Relaxed surfaces of VHf3Pd4Sn4 (P-43m)

Miller indices refer to the conventional cell with roughly a = 6.2 Å. A slab's termination, or an adsorbate's site, needn't be the most stable one. Unless it was free, the lattice is the bulk crystal's, which may come from another functional.

A (100) slab (12 Hf, 16 Pd, 16 Sn and 4 V atoms, net moment 7.3 μB), relaxed in r2SCAN with the first 24 atoms held:
48
Lattice="8.8935 0 0 0 8.8935 0 0 0 26.0153" pbc="T T F"
Sn 0 0 10.644
Sn 4.447 0 10.644
Hf 2.223 2.223 10.644
Hf 6.67 2.223 10.644
Sn 0 4.447 10.644
Sn 4.447 4.447 10.644
Hf 2.223 6.67 10.644
Hf 6.67 6.67 10.644
Pd 0 2.209 12.227
Pd 4.447 2.238 12.227
Pd 0 6.684 12.227
Pd 4.447 6.656 12.227
V 0 0 13.789
Hf 4.447 0 13.789
Sn 2.223 2.223 13.789
Sn 6.67 2.223 13.789
Hf 0 4.447 13.789
V 4.447 4.447 13.789
Sn 2.223 6.67 13.789
Sn 6.67 6.67 13.789
Pd 2.209 0 15.351
Pd 6.684 0 15.351
Pd 2.238 4.447 15.351
Pd 6.656 4.447 15.351
Sn 2.07 6.723 7.308
Sn 6.824 6.723 7.308
Sn 1.673 2.146 7.463
Sn 7.22 2.146 7.463
Hf 0 4.58 7.531
Hf 4.447 8.503 7.638
V 0 8.628 7.617
V 4.447 5.74 8.162
Pd 2.25 0.009 9.106
Pd 6.644 0.009 9.106
Pd 2.183 4.464 9.068
Pd 6.711 4.464 9.068
Hf 2.222 2.223 16.891
Hf 6.672 2.223 16.891
Hf 2.222 6.671 16.888
Hf 6.671 6.671 16.888
Sn 0 0.002 16.996
Sn 4.447 0.001 17.003
Sn 0 4.447 17.003
Sn 4.447 4.444 16.992
Pd 0 2.223 18.398
Pd 4.447 2.227 18.395
Pd 0 6.673 18.395
Pd 4.447 6.666 18.391

A (100) slab (12 Hf, 16 Pd, 16 Sn and 4 V atoms, net moment 6.9 μB), relaxed in r2SCAN with the first 20 atoms held:
48
Lattice="6.2887 0 0 0 12.5773 0 0 0 27.5773" pbc="T T F"
Sn 0 0 12.206
Hf 3.144 0 12.206
Hf 0 3.144 12.206
Sn 3.144 3.144 12.206
Sn 0 6.289 12.206
Hf 3.144 6.289 12.206
Hf 0 9.433 12.206
Sn 3.144 9.433 12.206
Pd 1.562 1.562 13.789
Pd 4.727 4.727 13.789
Pd 1.562 7.851 13.789
Pd 4.727 11.015 13.789
V 0 0 15.351
Sn 3.144 0 15.351
Sn 0 3.144 15.351
Hf 3.144 3.144 15.351
V 0 6.289 15.351
Sn 3.144 6.289 15.351
Sn 0 9.433 15.351
Hf 3.144 9.433 15.351
Pd 4.717 4.717 7.771
Pd 4.717 11.006 7.771
Sn 3.037 0.1 8.974
Sn 0.1 3.037 8.974
Sn 3.037 6.389 8.974
Sn 0.1 9.326 8.974
V 0.036 0.036 9.119
Hf 3.158 3.158 9.098
V 0.036 6.325 9.119
Hf 3.158 9.447 9.098
Pd 4.707 1.598 10.654
Pd 1.598 4.707 10.654
Pd 4.707 7.886 10.654
Pd 1.598 10.996 10.654
Pd 4.737 1.549 16.889
Pd 1.549 4.737 16.889
Pd 4.737 7.838 16.889
Pd 1.549 11.026 16.889
Hf 6.283 3.15 18.416
Hf 3.15 6.283 18.416
Hf 6.283 9.439 18.416
Hf 3.15 12.572 18.416
Sn 3.252 3.252 18.613
Sn 6.181 6.181 18.626
Sn 3.252 9.541 18.613
Sn 6.181 12.47 18.626
Pd 1.575 1.575 19.844
Pd 1.575 7.864 19.844

A (111) slab (9 Hf, 12 Pd, 12 Sn and 3 V atoms, net moment 3.2 μB), relaxed in r2SCAN with the first 12 atoms held:
36
Lattice="8.8935 0 0 4.4467 7.702 0 0 0 24.0769" pbc="T T F"
Sn 0 0 11.131
Sn 4.447 0 11.131
Sn 2.223 3.851 11.131
Sn 6.67 3.851 11.131
Pd 2.238 1.292 12.044
Pd 6.656 1.292 12.044
Pd 4.447 5.118 12.044
Pd 8.893 5.135 12.021
V 4.447 2.567 12.946
Hf 8.893 2.567 12.946
Hf 6.67 6.418 12.946
Hf 11.117 6.418 12.946
Sn 4.447 2.567 7.703
Sn 8.893 2.616 7.746
Sn 6.712 6.394 7.746
Sn 11.075 6.394 7.746
Pd 6.674 3.853 8.437
Pd 11.113 3.853 8.437
Pd 8.893 7.698 8.437
Pd 0 0 8.455
Hf 2.222 1.283 9.292
Hf 6.672 1.283 9.292
Hf 4.447 5.136 9.292
V 8.893 5.135 9.267
Sn 2.23 1.288 14.756
Sn 6.663 1.288 14.756
Sn 4.447 5.127 14.756
Sn 8.893 5.135 14.751
Pd 4.447 2.567 15.716
Pd 8.893 2.582 15.713
Pd 6.683 6.411 15.713
Pd 11.104 6.411 15.713
V 0 0 16.247
Hf 4.447 0.013 16.439
Hf 2.235 3.844 16.439
Hf 6.659 3.844 16.439

A (110) slab (9 Hf, 12 Pd, 12 Sn and 3 V atoms, net moment 5.8 μB), relaxed in r2SCAN with the first 12 atoms held:
36
Lattice="6.2887 0 0 0 8.8935 0 0 0 26.1312" pbc="T T F"
Hf 0 0 11.947
Sn 3.144 0 11.947
Pd 4.727 2.238 11.947
V 0 4.447 11.947
Sn 3.144 4.447 11.947
Pd 4.727 6.656 11.947
Pd 1.562 0 14.184
Sn 0 2.223 14.17
Hf 3.144 2.223 14.17
Pd 1.562 4.447 14.156
Sn 0 6.67 14.17
Hf 3.144 6.67 14.17
Sn 2.953 4.447 7.242
Sn 3.233 0 7.479
Pd 4.693 2.265 7.581
Hf 6.247 4.447 7.63
Pd 4.693 6.629 7.581
V 6.103 0 7.782
Pd 1.604 0 9.71
Hf 3.152 2.268 9.671
Hf 3.152 6.626 9.671
Sn 0.014 2.217 9.752
Pd 1.526 4.447 9.759
Sn 0.014 6.677 9.752
Sn 3.178 0 16.356
V 6.251 0 16.371
Pd 4.703 2.227 16.391
Hf 0.019 4.447 16.445
Sn 3.161 4.447 16.391
Pd 4.703 6.667 16.391
Pd 1.528 0 18.431
Hf 3.08 2.172 18.517
Pd 1.564 4.447 18.549
Hf 3.08 6.722 18.517
Sn 6.113 2.202 18.855
Sn 6.113 6.691 18.855

A (311) slab (18 Hf, 24 Pd, 24 Sn and 6 V atoms, net moment 10.8 μB), relaxed in r2SCAN with the first 32 atoms held:
72
Lattice="8.8935 0 0 4.4467 14.7482 0 0 0 25.9178" pbc="T T F"
Hf 4.447 2.681 10.833
V 8.893 2.681 10.833
Hf 6.67 10.056 10.833
Hf 11.117 10.056 10.833
Pd 8.893 5.346 11.304
Pd 4.447 5.372 11.292
Pd 6.684 12.741 11.317
Pd 11.103 12.741 11.317
Sn 2.223 0.67 11.781
Sn 6.67 0.67 11.781
Sn 4.447 8.044 11.781
Sn 8.893 8.044 11.781
Hf 2.223 6.033 12.73
Hf 6.67 6.033 12.73
Hf 4.447 13.407 12.73
V 8.893 13.407 12.73
Pd 4.447 1.323 13.201
Pd 8.893 1.349 13.188
Pd 6.656 8.719 13.213
Pd 11.131 8.719 13.213
Sn 4.447 4.022 13.678
Sn 8.893 4.022 13.678
Sn 6.67 11.396 13.678
Sn 11.117 11.396 13.678
Hf 2.223 2.011 14.626
Hf 6.67 2.011 14.626
V 4.447 9.385 14.626
Hf 8.893 9.385 14.626
Pd 2.209 4.697 15.109
Pd 6.684 4.697 15.109
Pd 4.447 12.049 15.097
Pd 8.893 12.075 15.084
Pd 4.447 13.483 7.639
Pd 8.893 13.461 7.613
Pd 2.184 6.036 7.672
Pd 6.71 6.036 7.672
Sn 4.447 1.33 8.016
Sn 8.893 1.341 8.128
Sn 6.619 8.606 8.07
Sn 11.168 8.606 8.07
Hf 8.893 6.642 8.925
V 4.447 6.664 8.937
Hf 6.691 14.07 8.965
Hf 11.096 14.07 8.965
Pd 2.226 1.944 9.449
Pd 6.668 1.944 9.449
Pd 4.447 9.349 9.437
Pd 8.893 9.286 9.433
Sn 2.227 4.61 9.881
Sn 6.666 4.61 9.881
Sn 4.447 12 9.85
Sn 8.893 11.981 9.861
Sn 6.695 7.376 15.586
Sn 11.092 7.376 15.586
Sn 4.447 14.691 15.712
Sn 8.893 14.706 15.7
V 4.447 2.7 16.413
Hf 8.893 2.813 16.526
Hf 6.682 12.715 16.504
Hf 11.105 12.715 16.504
Hf 4.447 5.512 16.641
V 8.893 5.562 16.683
Pd 2.226 0.925 16.938
Pd 6.667 0.925 16.938
Pd 4.447 8.187 16.964
Pd 8.893 8.196 17.05
Sn 4.447 10.994 17.632
Sn 8.893 10.994 17.624
Sn 2.299 3.76 17.836
Sn 6.595 3.76 17.836
Hf 6.649 9.159 18.002
Hf 11.138 9.159 18.002

A (310) slab (18 Hf, 24 Pd, 24 Sn and 6 V atoms, net moment 10.7 μB), relaxed in r2SCAN with the first 30 atoms held:
72
Lattice="6.2887 0 0 0 19.8865 0 0 0 26.9447" pbc="T T F"
Pd 4.727 3.964 11.477
Sn 0 8.949 11.484
Hf 3.144 8.949 11.484
Pd 4.727 13.933 11.49
Sn 0 18.892 11.484
Hf 3.144 18.892 11.484
Pd 1.562 1.001 12.465
Hf 0 5.966 12.478
Sn 3.144 5.966 12.478
Pd 1.562 10.931 12.491
V 0 15.909 12.478
Sn 3.144 15.909 12.478
Sn 0 2.983 13.472
Hf 3.144 2.983 13.472
Pd 4.727 7.967 13.479
Sn 0 12.926 13.472
Hf 3.144 12.926 13.472
Pd 4.727 17.885 13.466
Hf 0 0 14.467
Sn 3.144 0 14.467
Pd 1.562 4.965 14.479
V 0 9.943 14.467
Sn 3.144 9.943 14.467
Pd 1.562 14.921 14.454
Pd 4.727 2.001 15.467
Sn 0 6.96 15.461
Hf 3.144 6.96 15.461
Pd 4.727 11.919 15.455
Sn 0 16.903 15.461
Hf 3.144 16.903 15.461
Sn 6.116 0.94 7.394
Pd 4.658 16.008 7.619
Hf 2.908 0.794 7.671
Sn 3.124 7.877 8.358
Sn 2.963 17.883 8.359
Hf 6.247 17.979 8.544
Pd 1.507 2.821 8.594
Pd 1.596 12.98 8.604
Sn 6.26 4.888 9.281
Hf 3.076 4.911 9.418
Sn 6.266 14.921 9.405
Hf 3.133 14.956 9.545
Pd 4.631 19.846 9.542
Pd 4.661 9.81 9.574
V 4.813 6.948 10.244
Sn 3.209 11.893 10.393
V 6.229 1.942 10.499
Sn 3.145 1.996 10.501
Pd 1.58 6.875 10.495
Hf 0.026 11.967 10.509
Pd 1.531 16.886 10.529
V 6.184 4.017 16.412
Pd 1.494 9.002 16.388
Sn 3.212 13.919 16.447
Pd 1.581 18.927 16.427
Sn 3.129 4.002 16.527
Hf 0.075 13.93 16.501
Hf 3.084 1.029 17.418
Pd 4.652 6.064 17.385
Hf 3.096 10.896 17.402
Pd 4.736 15.921 17.415
Sn 6.145 0.853 17.604
Sn 6.268 11.037 17.596
Pd 1.459 2.861 18.243
V 0.721 17.135 18.247
Hf 6.12 8.121 18.272
Pd 1.625 13.046 18.411
Sn 3.419 18.143 18.454
Sn 2.8 7.806 18.663
Hf 2.855 15.347 19.189
Pd 4.473 9.854 19.326
Sn 6.103 14.851 19.649

A (210) slab (12 Hf, 16 Pd, 16 Sn and 4 V atoms, net moment 8.1 μB), relaxed in r2SCAN with the first 14 atoms held:
48
Lattice="6.2887 0 0 0 14.0619 0 0 0 26.2676" pbc="T T F"
Pd 1.562 2.114 11.709
Pd 4.727 9.154 11.728
Sn 0 4.219 12.426
Hf 3.144 4.219 12.426
V 0 11.249 12.426
Sn 3.144 11.249 12.426
Pd 1.562 6.323 13.143
Pd 4.727 13.345 13.125
Hf 0 1.406 13.832
Sn 3.144 1.406 13.832
Sn 0 8.437 13.832
Hf 3.144 8.437 13.832
Pd 4.727 3.529 14.54
Pd 1.562 10.551 14.522
Pd 4.454 10.669 7.607
Sn 2.761 12.778 7.962
Sn 6.247 5.556 8.097
Hf 3.151 5.468 8.335
Hf 6.075 12.541 8.428
Pd 4.615 0.683 8.97
Pd 1.655 7.62 8.963
Sn 3.003 2.828 9.471
Sn 6.256 9.708 9.459
V 6.17 2.812 9.686
Hf 3.086 9.898 9.659
Pd 4.697 4.935 10.357
Pd 1.455 11.917 10.385
Sn 6.255 0.057 11.023
Hf 0.035 7.027 10.996
Sn 3.187 7.045 11.044
Hf 3.109 14.044 10.951
Sn 3.18 5.604 15.201
V 6.265 5.64 15.236
Sn 0.037 12.652 15.214
Hf 3.161 12.652 15.27
Pd 1.594 0.75 15.93
Pd 4.684 7.736 15.909
Hf 6.267 9.777 16.609
Hf 3.172 2.797 16.692
Sn 6.253 2.94 16.729
Sn 3.133 9.907 16.766
Pd 1.579 5 17.199
Pd 4.722 12.011 17.259
V 5.886 0.349 17.574
Hf 3.056 7.061 17.893
Sn 3.207 0.099 18.051
Sn 6.041 6.833 18.259
Pd 1.403 8.96 18.633

A (221) slab (15 Hf, 20 Pd, 20 Sn and 5 V atoms, net moment 8 μB), relaxed in r2SCAN with the first 20 atoms held:
60
Lattice="8.8935 0 0 4.4467 13.3402 0 0 0 25.4811" pbc="T T F"
Pd 4.447 5.183 11.152
Pd 8.893 5.174 11.179
Sn 0 0 11.692
Sn 4.447 0 11.692
Hf 2.223 6.67 11.692
Hf 6.67 6.67 11.692
Pd 2.209 1.492 12.22
Pd 6.684 1.492 12.22
Hf 4.447 2.964 12.741
V 8.893 2.964 12.741
Sn 6.67 9.635 12.741
Sn 11.117 9.635 12.741
Pd 4.447 11.112 13.248
Pd 8.893 11.103 13.275
Sn 4.447 5.929 13.789
Sn 8.893 5.929 13.789
Hf 6.67 12.599 13.789
Hf 11.117 12.599 13.789
Pd 6.684 7.421 14.316
Pd 11.103 7.421 14.316
Sn 4.447 1.683 7.649
Sn 8.893 1.665 7.615
Pd 2.212 3.072 8.114
Pd 6.681 3.072 8.114
Hf 8.893 4.566 8.661
V 4.447 4.352 8.761
Sn 6.613 11.204 8.847
Sn 11.174 11.204 8.847
Pd 4.447 12.7 9.081
Pd 8.893 12.659 9.11
Sn 8.893 7.402 9.41
Hf 2.223 0.829 9.536
Hf 6.671 0.829 9.536
Sn 4.447 7.471 9.636
Pd 6.644 8.883 10.143
Pd 11.143 8.883 10.143
V 4.447 10.326 10.573
Hf 8.893 10.296 10.612
Sn 2.199 3.721 10.706
Sn 6.695 3.721 10.706
Hf 4.447 8.876 14.842
V 8.893 8.85 14.754
Sn 2.218 2.249 14.851
Sn 6.676 2.249 14.851
Pd 4.447 3.747 15.384
Pd 8.893 3.724 15.396
Hf 2.198 5.228 15.868
Hf 6.695 5.228 15.868
Sn 4.447 11.853 15.863
Sn 8.893 11.863 15.855
Pd 6.652 13.315 16.431
Pd 11.135 13.315 16.431
V 4.447 1.39 16.588
Hf 8.893 1.46 16.78
Sn 6.67 7.906 17.111
Sn 11.117 7.906 17.111
Pd 8.893 9.563 17.211
Pd 4.447 9.606 17.355
Hf 6.697 10.907 17.7
Hf 11.09 10.907 17.7

A (211) slab (12 Hf, 16 Pd, 16 Sn and 4 V atoms, net moment 6.7 μB), relaxed in r2SCAN with the first 18 atoms held:
48
Lattice="8.8935 0 0 0 10.8923 0 0 0 25.2693" pbc="T T F"
Pd 4.447 6.36 11.334
V 0 3.631 11.351
Hf 4.447 3.631 11.351
Pd 0 6.336 11.351
Sn 0 9.077 11.351
Sn 4.447 9.077 11.351
Sn 2.223 1.815 12.635
Sn 6.67 1.815 12.635
Hf 2.223 7.262 12.635
Hf 6.67 7.262 12.635
Pd 2.238 9.99 12.643
Pd 6.656 9.99 12.643
Hf 0 0 13.918
V 4.447 0 13.918
Pd 0 2.729 13.902
Pd 4.447 2.706 13.918
Sn 0 5.446 13.918
Sn 4.447 5.446 13.918
Pd 6.689 6.353 7.629
Sn 6.615 8.973 7.62
Pd 2.254 6.231 7.655
Sn 2.288 8.915 7.683
Hf 2.171 3.509 7.756
Sn 4.453 1.884 8.62
Sn 8.859 1.83 8.66
Hf 8.891 7.164 8.737
V 4.486 7.275 8.794
Pd 0.001 9.906 8.803
Pd 4.449 10.002 8.809
Hf 2.223 0.025 10.046
Hf 6.673 0.047 10.001
Pd 6.681 2.702 10.099
Sn 2.226 5.425 10.141
Sn 6.673 5.378 10.078
Pd 2.173 2.736 10.157
Pd 2.25 6.358 15.202
Pd 6.638 6.358 15.235
Sn 6.677 8.974 15.249
Hf 2.199 3.636 15.268
Hf 6.682 3.739 15.297
Sn 2.217 9.147 15.278
Hf 6.553 0.908 15.62
V 0.049 7.365 16.125
Hf 4.397 7.324 16.349
Pd 8.84 10.139 16.348
Pd 4.482 10.009 16.356
Sn 0.082 2.07 16.633
Sn 4.179 1.992 16.652
